Relaxed structures: Pbcm TlF(100) on R-3m GeSb2Te4(0001)

3 cells of TlF(100) on 5 of GeSb2Te4(0001), with [01-1] along [10-10]; the film is strained by +2.0% and −5.0% in the plane and +1.4% along its normal. The learned potential PET-MAD placed the film on the substrate, for up to three pairs of terminations. DFT then relaxed up to 6 Å on each side of the interface, with the rest of the substrate held and the rest of the film rigid, and the same atoms of each slab alone.

The interface (36 F, 10 Ge, 20 Sb, 40 Te and 36 Tl atoms), relaxed in r2SCAN+rVV10:
142
Lattice="0 7.3783 0 -10.6496 -3.6891 0 0 0 57.6" pbc="T T F"
Te -10.648 -1.229 7.119
Te -6.388 -1.229 7.119
Te -8.518 2.46 7.119
Te -4.258 2.46 7.119
Te -2.128 6.149 7.119
Sb -8.514 -2.457 8.818
Sb -10.644 1.232 8.818
Sb -6.384 1.232 8.818
Sb -2.124 1.232 8.818
Sb -4.254 4.921 8.818
Te -10.648 -3.687 10.828
Te -8.518 0.002 10.828
Te -4.259 0.002 10.828
Te -6.389 3.692 10.828
Te -2.129 3.692 10.828
Ge -6.39 -1.23 12.485
Ge -8.52 2.459 12.485
Ge -4.26 2.459 12.485
Ge 0 2.459 12.485
Ge -2.13 6.149 12.485
Te -8.52 -2.459 14.174
Te -6.39 1.23 14.174
Te -2.13 1.23 14.174
Te -4.26 4.919 14.174
Te 0 4.919 14.174
Sb -8.52 0 16.182
Sb -4.26 0 16.182
Sb 0 0 16.182
Sb -6.39 3.689 16.182
Sb -2.13 3.689 16.182
Te -6.39 -1.23 17.882
Te -8.52 2.459 17.882
Te -4.26 2.459 17.882
Te 0 2.459 17.882
Te -2.13 6.149 17.882
Te -8.52 -2.459 20.838
Te -6.39 1.23 20.838
Te -2.13 1.23 20.838
Te -4.26 4.919 20.838
Te 0 4.919 20.838
Sb -8.52 0 22.538
Sb -4.26 0 22.538
Sb 0 0 22.538
Sb -6.39 3.689 22.538
Sb -2.13 3.689 22.538
Te -6.39 -1.23 24.546
Te -8.52 2.459 24.546
Te -4.26 2.459 24.546
Te 0 2.459 24.546
Te -2.13 6.149 24.546
Ge -8.52 -2.459 26.235
Ge -6.39 1.23 26.235
Ge -2.13 1.23 26.235
Ge -4.26 4.919 26.235
Ge 0 4.919 26.235
Te -8.523 0.014 27.916
Te -4.268 0.009 27.923
Te -0.003 0.001 27.923
Te -6.39 3.696 27.922
Te -2.134 3.704 27.919
Sb -6.398 -1.216 29.933
Sb -8.519 2.479 29.924
Sb -4.256 2.474 29.934
Sb -0.002 2.468 29.931
Sb -2.136 6.168 29.925
Te -8.54 -2.435 31.644
Te -6.378 1.247 31.629
Te -2.12 1.259 31.644
Te -4.283 4.941 31.629
Te -0.006 4.933 31.608
Tl -10.604 -0.597 34.906
Tl -7.106 -0.622 34.904
Tl -3.509 -0.559 34.901
Tl -7.052 3.137 34.902
Tl -3.555 3.064 34.904
Tl -0.006 6.792 34.902
F -8.923 -2.528 35.716
F -5.398 1.164 35.694
F -8.785 1.349 35.667
F -1.689 1.345 35.715
F -1.825 4.854 35.666
F -5.213 5.036 35.694
F -7.175 -0.677 37.335
F -10.537 -0.507 37.333
F -3.439 -0.5 37.331
F -3.624 3.011 37.334
F -6.987 3.189 37.333
F -0.075 6.706 37.33
Tl -8.877 -2.458 38.129
Tl -5.333 1.23 38.115
Tl -8.833 1.284 38.098
Tl -1.735 1.277 38.129
Tl -1.779 4.916 38.097
Tl -5.279 4.969 38.114
Tl -7.13 -0.638 41.06
Tl -10.582 -0.539 41.061
Tl -3.482 -0.539 41.061
Tl -3.58 3.051 41.06
Tl -7.032 3.15 41.061
Tl -0.03 6.74 41.06
F -9.022 -2.612 41.844
F -5.472 1.078 41.844
F -8.684 1.428 41.845
F -1.584 1.428 41.845
F -1.922 4.767 41.844
F -5.134 5.117 41.845
F -7.246 -0.762 43.496
F -10.456 -0.421 43.495
F -3.356 -0.421 43.495
F -3.696 2.927 43.496
F -6.906 3.268 43.495
F -0.146 6.616 43.496
Tl -8.903 -2.481 44.278
Tl -5.353 1.208 44.278
Tl -8.809 1.308 44.277
Tl -1.709 1.308 44.277
Tl -1.803 4.897 44.278
Tl -5.259 4.997 44.277
Tl -10.603 -0.563 47.236
Tl -7.111 -0.612 47.235
Tl -3.503 -0.563 47.236
Tl -7.053 3.127 47.236
Tl -3.561 3.077 47.235
Tl -0.011 6.766 47.235
F -8.949 -2.54 48.02
F -5.399 1.15 48.02
F -8.758 1.367 48.018
F -1.658 1.367 48.018
F -1.849 4.839 48.02
F -5.208 5.056 48.018
F -7.174 -0.676 49.669
F -10.527 -0.491 49.67
F -3.427 -0.491 49.67
F -3.624 3.013 49.669
F -6.977 3.198 49.67
F -0.074 6.702 49.669
Tl -8.884 -2.45 50.458
Tl -5.334 1.239 50.458
Tl -8.837 1.29 50.458
Tl -1.737 1.29 50.458
Tl -1.784 4.928 50.458
Tl -5.287 4.979 50.458

The strained slab of Pbcm TlF(100) alone (36 F and 36 Tl atoms), relaxed in r2SCAN+rVV10:
72
Lattice="0 7.3783 0 -10.6496 -3.6891 0 0 0 28.8" pbc="T T F"
Tl -10.611 -0.556 6.618
Tl -7.101 -0.6 6.619
Tl -3.512 -0.556 6.619
Tl -7.061 3.133 6.618
Tl -3.551 3.089 6.619
Tl -0.001 6.778 6.619
F -8.938 -2.502 7.413
F -5.389 1.187 7.413
F -8.773 1.345 7.413
F -1.673 1.345 7.413
F -1.839 4.876 7.413
F -5.223 5.034 7.413
F -7.164 -0.673 9.036
F -10.545 -0.486 9.035
F -3.445 -0.486 9.036
F -3.614 3.017 9.036
F -6.995 3.203 9.035
F -0.064 6.706 9.036
Tl -8.879 -2.447 9.834
Tl -5.329 1.242 9.834
Tl -8.83 1.287 9.832
Tl -1.73 1.287 9.832
Tl -1.779 4.932 9.834
Tl -5.28 4.976 9.832
Tl -7.128 -0.631 12.792
Tl -10.58 -0.531 12.793
Tl -3.481 -0.532 12.793
Tl -3.578 3.058 12.792
Tl -7.03 3.158 12.793
Tl -0.028 6.747 12.792
F -9.02 -2.604 13.576
F -5.47 1.085 13.576
F -8.682 1.435 13.577
F -1.582 1.435 13.577
F -1.92 4.774 13.576
F -5.132 5.125 13.577
F -7.245 -0.755 15.228
F -10.454 -0.413 15.227
F -3.355 -0.413 15.227
F -3.695 2.935 15.228
F -6.904 3.276 15.227
F -0.145 6.624 15.228
Tl -8.901 -2.474 16.01
Tl -5.351 1.215 16.01
Tl -8.807 1.316 16.009
Tl -1.707 1.316 16.009
Tl -1.801 4.904 16.01
Tl -5.257 5.005 16.009
Tl -10.601 -0.555 18.968
Tl -7.109 -0.605 18.967
Tl -3.502 -0.555 18.968
Tl -7.052 3.134 18.968
Tl -3.559 3.084 18.967
Tl -0.009 6.773 18.967
F -8.947 -2.532 19.752
F -5.397 1.157 19.752
F -8.756 1.374 19.75
F -1.656 1.374 19.75
F -1.847 4.846 19.752
F -5.206 5.063 19.75
F -7.172 -0.669 21.401
F -10.525 -0.484 21.402
F -3.425 -0.484 21.402
F -3.622 3.02 21.401
F -6.975 3.206 21.402
F -0.072 6.709 21.401
Tl -8.882 -2.443 22.19
Tl -5.332 1.246 22.19
Tl -8.835 1.297 22.19
Tl -1.735 1.297 22.19
Tl -1.782 4.936 22.19
Tl -5.285 4.986 22.19
